Relaxed structures: CuC2N3

Biaxial strain was applied to CuC2N3 in the (001) plane. Positive strain is tensile. The atoms and the rest of the lattice relaxed, so that the only stress is the imposed one.

CuC2N3 (Cmcm), relaxed in vdW-DF3-opt1 (Quantum ESPRESSO) (doubtful: it relaxed to a cell whose proportions differ from the given one's by over 8%):
{"group": "Cmcm", "cell": {"a": 3.358, "b": 5.742, "c": 15.792}, "sites": [["C", "8f", 0, 0.1714, 0.677], ["Cu", "4a", 0, 0, 0], ["N", "4c", 0, 0.2715, 0.75], ["N", "8f", 0, 0.1077, 0.6061]]}

CuC2N3 (Cmcm), relaxed in optB88-vdW (SIESTA):
{"group": "Cmcm", "cell": {"a": 3.349, "b": 5.878, "c": 15.564}, "sites": [["C", "8f", 0, 0.2112, 0.6758], ["Cu", "4a", 0, 0, 0], ["N", "4c", 0, 0.3196, 0.75], ["N", "8f", 0, 0.1468, 0.6025]]}

CuC2N3 (Cmcm), -2% biaxial strain in the (001) plane, relaxed in HSE06+D3 (VASP) (doubtful: two programs disagree under rVV10):
{"group": "Cmcm", "cell": {"a": 3.506, "b": 6.095, "c": 15.711}, "sites": [["C", "8f", 0, 0.1716, 0.677], ["Cu", "4a", 0, 0, 0], ["N", "4c", 0, 0.2647, 0.75], ["N", "8f", 0, 0.1085, 0.6072]]}

CuC2N3 (Cmcm), -2% biaxial strain in the (001) plane, relaxed in rVV10 (our DFT code) (doubtful: two programs disagree under rVV10):
{"group": "Cmcm", "cell": {"a": 3.374, "b": 5.763, "c": 15.998}, "sites": [["C", "8f", 0, 0.1585, 0.6776], ["Cu", "4a", 0, 0, 0], ["N", "4c", 0, 0.2577, 0.75], ["N", "8f", 0, 0.0975, 0.6076]]}

CuC2N3 (Cmcm), -2% biaxial strain in the (001) plane, relaxed in r2SCAN+D3(BJ) (our DFT code) (doubtful: two programs disagree under rVV10):
{"group": "Cmcm", "cell": {"a": 3.324, "b": 5.7, "c": 15.701}, "sites": [["C", "8f", 0, 0.1772, 0.677], ["Cu", "4a", 0, 0, 0], ["N", "4c", 0, 0.2777, 0.75], ["N", "8f", 0, 0.1139, 0.6064]]}

CuC2N3 (Cmcm), -2% biaxial strain in the (001) plane, relaxed in vdW-DF3-opt1 (Quantum ESPRESSO) (doubtful: it relaxed to a cell whose proportions differ from the given one's by over 8%):
{"group": "Cmcm", "cell": {"a": 3.29, "b": 5.626, "c": 15.868}, "sites": [["C", "8f", 0, 0.1665, 0.1772], ["Cu", "4a", 0, 0, 0], ["N", "4c", 0, 0.2679, 0.25], ["N", "8f", 0, 0.1034, 0.1065]]}

CuC2N3 (Cmcm), -1% biaxial strain in the (001) plane, relaxed in HSE06+D3 (VASP) (doubtful: two programs disagree under rVV10):
{"group": "Cmcm", "cell": {"a": 3.542, "b": 6.157, "c": 15.668}, "sites": [["C", "8f", 0, 0.1737, 0.1769], ["Cu", "4a", 0, 0, 0], ["N", "4c", 0, 0.2664, 0.25], ["N", "8f", 0, 0.1105, 0.1069]]}

CuC2N3 (Cmcm), -1% biaxial strain in the (001) plane, relaxed in rVV10 (our DFT code) (doubtful: two programs disagree under rVV10):
{"group": "Cmcm", "cell": {"a": 3.409, "b": 5.822, "c": 15.954}, "sites": [["C", "8f", 0, 0.1618, 0.1775], ["Cu", "4a", 0, 0, 0], ["N", "4c", 0, 0.2606, 0.25], ["N", "8f", 0, 0.1004, 0.1074]]}

CuC2N3 (Cmcm), -1% biaxial strain in the (001) plane, relaxed in r2SCAN+D3(BJ) (our DFT code) (doubtful: two programs disagree under rVV10):
{"group": "Cmcm", "cell": {"a": 3.358, "b": 5.758, "c": 15.662}, "sites": [["C", "8f", 0, 0.1796, 0.1769], ["Cu", "4a", 0, 0, 0], ["N", "4c", 0, 0.2795, 0.25], ["N", "8f", 0, 0.1159, 0.1062]]}

CuC2N3 (Cmcm), -1% biaxial strain in the (001) plane, relaxed in vdW-DF3-opt1 (Quantum ESPRESSO) (doubtful: it relaxed to a cell whose proportions differ from the given one's by over 8%):
{"group": "Cmcm", "cell": {"a": 3.324, "b": 5.684, "c": 15.831}, "sites": [["C", "8f", 0, 0.1689, 0.6771], ["Cu", "4a", 0, 0, 0], ["N", "4c", 0, 0.2696, 0.75], ["N", "8f", 0, 0.1056, 0.6063]]}

CuC2N3 (Cmcm), +1% biaxial strain in the (001) plane, relaxed in HSE06+D3 (VASP):
{"group": "Cmcm", "cell": {"a": 3.613, "b": 6.281, "c": 15.607}, "sites": [["C", "8f", 0, 0.1759, 0.6767], ["Cu", "4a", 0, 0, 0], ["N", "4c", 0, 0.2673, 0.75], ["N", "8f", 0, 0.1127, 0.6066]]}

CuC2N3 (Cmcm), +1% biaxial strain in the (001) plane, relaxed in rVV10 (our DFT code):
{"group": "Cmcm", "cell": {"a": 3.478, "b": 5.94, "c": 15.864}, "sites": [["C", "8f", 0, 0.1682, 0.1772], ["Cu", "4a", 0, 0, 0], ["N", "4c", 0, 0.2659, 0.25], ["N", "8f", 0, 0.106, 0.1069]]}

CuC2N3 (Cmcm), +1% biaxial strain in the (001) plane, relaxed in r2SCAN+D3(BJ) (our DFT code):
{"group": "Cmcm", "cell": {"a": 3.426, "b": 5.874, "c": 15.575}, "sites": [["C", "8f", 0, 0.1843, 0.6766], ["Cu", "4a", 0, 0, 0], ["N", "4c", 0, 0.2831, 0.75], ["N", "8f", 0, 0.12, 0.6058]]}

CuC2N3 (Cmcm), +1% biaxial strain in the (001) plane, relaxed in vdW-DF3-opt1 (Quantum ESPRESSO) (doubtful: it relaxed to a cell whose proportions differ from the given one's by over 8%):
{"group": "Cmcm", "cell": {"a": 3.391, "b": 5.798, "c": 15.748}, "sites": [["C", "8f", 0, 0.1743, 0.6768], ["Cu", "4a", 0, 0, 0], ["N", "4c", 0, 0.2738, 0.75], ["N", "8f", 0, 0.1103, 0.6059]]}

CuC2N3 (Cmcm), +2% biaxial strain in the (001) plane, relaxed in HSE06+D3 (VASP) (doubtful: two programs disagree under rVV10):
{"group": "Cmcm", "cell": {"a": 3.649, "b": 6.344, "c": 15.566}, "sites": [["C", "8f", 0, 0.1776, 0.6766], ["Cu", "4a", 0, 0, 0], ["N", "4c", 0, 0.2685, 0.75], ["N", "8f", 0, 0.1143, 0.6064]]}

CuC2N3 (Cmcm), +2% biaxial strain in the (001) plane, relaxed in rVV10 (our DFT code) (doubtful: two programs disagree under rVV10):
{"group": "Cmcm", "cell": {"a": 3.512, "b": 5.999, "c": 15.806}, "sites": [["C", "8f", 0, 0.1726, 0.177], ["Cu", "4a", 0, 0, 0], ["N", "4c", 0, 0.2698, 0.25], ["N", "8f", 0, 0.11, 0.1066]]}

CuC2N3 (Cmcm), +2% biaxial strain in the (001) plane, relaxed in r2SCAN+D3(BJ) (our DFT code) (doubtful: two programs disagree under rVV10):
{"group": "Cmcm", "cell": {"a": 3.46, "b": 5.932, "c": 15.531}, "sites": [["C", "8f", 0, 0.1864, 0.6764], ["Cu", "4a", 0, 0, 0], ["N", "4c", 0, 0.2847, 0.75], ["N", "8f", 0, 0.1219, 0.6055]]}

CuC2N3 (Cmcm), +2% biaxial strain in the (001) plane, relaxed in vdW-DF3-opt1 (Quantum ESPRESSO) (doubtful: it relaxed to a cell whose proportions differ from the given one's by over 8%):
{"group": "Cmcm", "cell": {"a": 3.424, "b": 5.856, "c": 15.705}, "sites": [["C", "8f", 0, 0.177, 0.1767], ["Cu", "4a", 0, 0, 0], ["N", "4c", 0, 0.2759, 0.25], ["N", "8f", 0, 0.1126, 0.1057]]}

CuC2N3 (Cmcm), +2% biaxial strain in the (001) plane, relaxed in optB88-vdW (SIESTA):
{"group": "Cmcm", "cell": {"a": 3.417, "b": 5.995, "c": 15.454}, "sites": [["C", "8f", 0, 0.2155, 0.1754], ["Cu", "4a", 0, 0, 0], ["N", "4c", 0, 0.3229, 0.25], ["N", "8f", 0, 0.1499, 0.1019]]}

CuC2N3 (Cmcm), +2% biaxial strain in the (001) plane, other dimensions held, relaxed in HSE06+D3 (VASP) (doubtful: two programs disagree under rVV10):
{"group": "Cmcm", "cell": {"a": 3.649, "b": 6.344, "c": 15.629}, "sites": [["C", "8f", 0, 0.1722, 0.6768], ["Cu", "4a", 0, 0, 0], ["N", "4c", 0, 0.2626, 0.75], ["N", "8f", 0, 0.1099, 0.6068]]}

CuC2N3 (Cmcm), +2% biaxial strain in the (001) plane, other dimensions held, relaxed in rVV10 (our DFT code) (doubtful: two programs disagree under rVV10):
{"group": "Cmcm", "cell": {"a": 3.512, "b": 5.999, "c": 15.91}, "sites": [["C", "8f", 0, 0.1624, 0.1773], ["Cu", "4a", 0, 0, 0], ["N", "4c", 0, 0.2585, 0.25], ["N", "8f", 0, 0.1016, 0.1071]]}

CuC2N3 (Cmcm), +2% biaxial strain in the (001) plane, other dimensions held, relaxed in r2SCAN+D3(BJ) (our DFT code) (doubtful: two programs disagree under rVV10):
{"group": "Cmcm", "cell": {"a": 3.46, "b": 5.932, "c": 15.616}, "sites": [["C", "8f", 0, 0.1789, 0.6767], ["Cu", "4a", 0, 0, 0], ["N", "4c", 0, 0.2763, 0.75], ["N", "8f", 0, 0.1158, 0.606]]}

CuC2N3 (Cmcm), +2% biaxial strain in the (001) plane, other dimensions held, relaxed in vdW-DF3-opt1 (Quantum ESPRESSO) (doubtful: it relaxed to a cell whose proportions differ from the given one's by over 8%):
{"group": "Cmcm", "cell": {"a": 3.424, "b": 5.856, "c": 15.795}, "sites": [["C", "8f", 0, 0.1683, 0.1769], ["Cu", "4a", 0, 0, 0], ["N", "4c", 0, 0.2661, 0.25], ["N", "8f", 0, 0.1055, 0.1061]]}
